Relaxed surfaces of AlAuF8 (C2/m)

Miller indices refer to the conventional cell with roughly a = 7.0 Å, b = 6.9 Å, c = 11.5 Å, beta = 101.4°. A slab's termination, or an adsorbate's site, needn't be the most stable one. Unless it was free, the lattice is the bulk crystal's, which may come from another functional.

A (001) slab (2 Al, 2 Au and 16 F atoms), relaxed in r2SCAN+rVV10:
20
Lattice="4.9418 0 0 -0.0744 4.9413 0 0 0 23.1426" pbc="T T F"
F 1.681 1.359 7.111
F 3.534 3.24 7.111
Au 2.584 2.322 8.419
F 1.229 3.658 8.427
F 3.939 0.988 8.522
F 1.533 1.312 9.778
F 3.578 3.389 9.778
F 0.315 4.558 11.269
F 2.861 0.073 11.571
Al 1.378 1.077 11.571
F 4.837 2.08 11.571
Al 3.812 3.547 11.571
F 2.367 2.536 11.873
F 1.223 0.841 13.365
F 4.045 3.706 13.365
F 3.759 1.165 14.62
F 1.453 3.437 14.715
Au 0.097 4.772 14.724
F 1.076 0.794 16.032
F 4.09 3.854 16.032

A (001) slab (4 Al, 4 Au and 32 F atoms), relaxed in r2SCAN+rVV10 with the first 26 atoms held:
40
Lattice="4.9418 0 0 -0.0744 4.9413 0 0 0 34.0089" pbc="T T F"
F 0.316 4.557 11.27
F 2.862 0.075 11.571
Al 1.378 1.077 11.571
F 4.836 2.079 11.571
Al 3.812 3.547 11.571
F 2.366 2.538 11.872
F 1.225 0.841 13.364
F 4.045 3.704 13.364
F 3.753 1.171 14.61
F 1.447 3.442 14.733
Au 0.092 4.778 14.722
F 1.058 0.807 16.033
F 4.076 3.871 16.033
F 0.605 2.422 17.976
F 2.455 4.3 17.976
Au 1.497 3.393 19.286
F 0.142 4.729 19.276
F 2.852 2.059 19.399
F 0.438 2.389 20.645
F 2.485 4.467 20.645
F 4.24 0.692 22.136
F 1.769 1.151 22.438
Al 0.285 2.153 22.438
F 3.743 3.155 22.438
Al 2.719 4.624 22.438
F 1.273 3.614 22.739
F 1.681 1.359 7.111
F 3.534 3.24 7.111
Au 2.584 2.322 8.419
F 1.229 3.658 8.427
F 3.939 0.988 8.522
F 1.533 1.312 9.778
F 3.578 3.389 9.778
F 0.13 1.917 24.231
F 2.953 4.782 24.231
F 2.666 2.242 25.487
Au 4.021 0.907 25.59
F 0.36 4.513 25.582
F -0.017 1.87 26.898
F 2.997 4.93 26.898
